Relaxed structures: R-3m KLaS2(0001) on P63/mmc MoTe2(0001)

6 cells of KLaS2(0001) on 8 of MoTe2(0001), with [1-100] along [11-20]; the film is strained by −4.2% and −4.2% in the plane and +3.7% along its normal. The learned potential PET-MAD placed the film on the substrate, for up to three pairs of terminations. DFT then relaxed up to 6 Å on each side of the interface, with the rest of the substrate held and the rest of the film rigid, and the same atoms of each slab alone.

The interface (18 K, 18 La, 32 Mo, 36 S and 64 Te atoms), relaxed in r2SCAN+rVV10:
168
Lattice="7.0916 0 0 0 12.2831 0 0 0 64" pbc="T T F"
Te 1.768 1.024 7.086
Te 5.314 1.024 7.086
Te 3.541 4.094 7.086
Te 7.087 4.094 7.086
Te 1.768 7.165 7.086
Te 5.314 7.165 7.086
Te 3.541 10.236 7.086
Te 7.087 10.236 7.086
Mo 3.539 2.048 8.876
Mo 7.085 2.048 8.876
Mo 1.766 5.119 8.876
Mo 5.312 5.119 8.876
Mo 3.539 8.19 8.876
Mo 7.085 8.19 8.876
Mo 1.766 11.26 8.876
Mo 5.312 11.26 8.876
Te 1.767 1.024 10.67
Te 5.313 1.024 10.67
Te 3.54 4.094 10.67
Te 7.086 4.094 10.67
Te 1.767 7.165 10.67
Te 5.313 7.165 10.67
Te 3.54 10.236 10.67
Te 7.086 10.236 10.67
Te 0 2.047 14.148
Te 3.546 2.047 14.148
Te 1.773 5.118 14.148
Te 5.319 5.118 14.148
Te 0 8.189 14.148
Te 3.546 8.189 14.148
Te 1.773 11.259 14.148
Te 5.319 11.259 14.148
Mo 1.773 1.024 15.943
Mo 5.319 1.024 15.943
Mo 0 4.094 15.943
Mo 3.546 4.094 15.943
Mo 1.773 7.165 15.943
Mo 5.319 7.165 15.943
Mo 0 10.236 15.943
Mo 3.546 10.236 15.943
Te 0 2.047 17.738
Te 3.546 2.047 17.738
Te 1.773 5.118 17.738
Te 5.319 5.118 17.738
Te 0 8.189 17.738
Te 3.546 8.189 17.738
Te 1.773 11.259 17.738
Te 5.319 11.259 17.738
Te 1.773 1.024 21.267
Te 5.319 1.024 21.267
Te 0 4.094 21.267
Te 3.546 4.094 21.267
Te 1.773 7.165 21.267
Te 5.319 7.165 21.267
Te 0 10.236 21.267
Te 3.546 10.236 21.267
Mo 0 2.047 23.063
Mo 3.546 2.047 23.063
Mo 1.773 5.118 23.063
Mo 5.319 5.118 23.063
Mo 0 8.189 23.063
Mo 3.546 8.189 23.063
Mo 1.773 11.259 23.063
Mo 5.319 11.259 23.063
Te 1.773 1.024 24.858
Te 5.319 1.024 24.858
Te 0 4.094 24.858
Te 3.546 4.094 24.858
Te 1.773 7.165 24.858
Te 5.319 7.165 24.858
Te 0 10.236 24.858
Te 3.546 10.236 24.858
Te 0.003 2.033 28.317
Te 3.567 2.033 28.306
Te 1.795 5.11 28.332
Te 5.333 5.122 28.31
Te 0.011 8.176 28.346
Te 3.567 8.177 28.335
Te 1.792 11.24 28.343
Te 5.334 11.234 28.321
Mo 1.794 1.033 30.104
Mo 5.32 0.99 30.113
Mo 3.591 4.071 30.109
Mo 7.084 4.09 30.104
Mo 5.325 7.143 30.14
Mo 1.799 7.165 30.128
Mo 0 10.228 30.134
Mo 3.583 10.216 30.135
Te 3.568 2.033 31.903
Te 7.087 2.039 31.874
Te 1.799 5.081 31.865
Te 5.336 5.098 31.932
Te 0.016 8.172 31.919
Te 3.562 8.175 31.941
Te 1.796 11.272 31.883
Te 5.335 11.251 31.943
K 1.371 1.873 35.094
K 1.23 6.032 35.135
K 1.24 10.028 35.115
S 2.463 3.952 36.942
S 2.472 12.098 36.935
S 6.07 1.881 36.953
S 6.034 5.989 37.007
S 2.458 8.027 36.969
S 6.041 10.059 37
La 3.693 1.882 38.513
La 0.106 3.927 38.595
La 3.676 5.979 38.558
La 0.103 8.025 38.635
La 3.68 10.071 38.554
La 0.111 12.12 38.592
S 1.336 1.882 40.198
S 4.827 3.918 40.195
S 1.317 5.967 40.226
S 4.819 8.024 40.221
S 1.32 10.081 40.225
S 4.831 12.13 40.194
K 6.03 1.882 42.335
K 2.485 3.93 42.335
K 6.03 5.977 42.335
K 2.485 8.024 42.335
K 6.03 10.071 42.335
K 2.485 12.118 42.335
S 3.666 1.884 44.474
S 0.12 3.931 44.474
S 3.666 5.978 44.474
S 0.12 8.025 44.474
S 3.666 10.072 44.474
S 0.12 12.12 44.474
La 1.302 1.882 46.102
La 4.848 3.929 46.102
La 1.302 5.976 46.102
La 4.848 8.024 46.102
La 1.302 10.071 46.102
La 4.848 12.118 46.102
S 6.031 1.883 47.728
S 2.485 3.93 47.728
S 6.031 5.977 47.728
S 2.485 8.024 47.728
S 6.031 10.071 47.728
S 2.485 12.119 47.728
K 3.667 1.882 49.865
K 0.121 3.93 49.865
K 3.667 5.977 49.865
K 0.121 8.024 49.865
K 3.667 10.071 49.865
K 0.121 12.118 49.865
S 1.279 1.885 51.954
S 4.871 3.93 51.954
S 1.279 5.979 51.954
S 4.871 8.025 51.954
S 1.279 10.073 51.954
S 4.871 12.119 51.954
La 6.014 1.88 53.617
La 2.499 3.929 53.552
La 6.014 5.974 53.617
La 2.499 8.023 53.552
La 6.014 10.068 53.617
La 2.499 12.117 53.552
S 3.654 1.883 55.181
S 0.141 3.929 55.233
S 3.654 5.978 55.181
S 0.141 8.023 55.233
S 3.654 10.072 55.181
S 0.141 12.117 55.233
K 1.329 1.879 57.037
K 1.329 5.973 57.037
K 1.329 10.067 57.037

The strained slab of R-3m KLaS2(0001) alone (18 K, 18 La and 36 S atoms), relaxed in r2SCAN+rVV10:
72
Lattice="7.0916 0 0 0 12.2831 0 0 0 35.84" pbc="T T F"
K 1.268 1.88 6.973
K 1.268 5.975 6.973
K 1.267 10.069 6.973
S 6.054 1.881 8.818
S 2.469 3.928 8.75
S 6.054 5.976 8.818
S 2.469 8.023 8.75
S 6.054 10.07 8.818
S 2.469 12.117 8.75
La 3.69 1.881 10.372
La 0.112 3.928 10.445
La 3.69 5.975 10.372
La 0.112 8.022 10.445
La 3.69 10.069 10.373
La 0.112 12.117 10.445
S 1.337 1.881 12.037
S 4.828 3.928 12.024
S 1.337 5.975 12.037
S 4.828 8.022 12.024
S 1.336 10.069 12.037
S 4.828 12.117 12.024
K 6.037 1.88 14.153
K 2.491 3.927 14.153
K 6.037 5.974 14.153
K 2.491 8.021 14.153
K 6.037 10.068 14.153
K 2.491 12.116 14.153
S 3.672 1.881 16.292
S 0.126 3.928 16.292
S 3.672 5.975 16.292
S 0.126 8.022 16.292
S 3.672 10.07 16.292
S 0.126 12.117 16.292
La 1.308 1.879 17.92
La 4.854 3.927 17.92
La 1.308 5.974 17.92
La 4.854 8.021 17.92
La 1.308 10.068 17.92
La 4.854 12.115 17.92
S 6.037 1.88 19.546
S 2.491 3.927 19.546
S 6.037 5.974 19.546
S 2.491 8.021 19.546
S 6.037 10.069 19.546
S 2.491 12.116 19.546
K 3.673 1.88 21.683
K 0.127 3.927 21.683
K 3.673 5.974 21.683
K 0.127 8.021 21.683
K 3.673 10.068 21.683
K 0.127 12.116 21.683
S 1.285 1.882 23.772
S 4.877 3.928 23.772
S 1.285 5.976 23.772
S 4.877 8.022 23.772
S 1.285 10.071 23.772
S 4.877 12.116 23.772
La 6.02 1.877 25.435
La 2.505 3.926 25.37
La 6.02 5.971 25.435
La 2.505 8.02 25.37
La 6.02 10.066 25.435
La 2.505 12.114 25.37
S 3.66 1.881 26.999
S 3.66 5.975 26.999
S 3.66 10.069 26.999
S 0.147 3.926 27.051
S 0.147 8.02 27.051
S 0.147 12.114 27.051
K 1.336 1.876 28.855
K 1.336 5.97 28.855
K 1.336 10.065 28.855
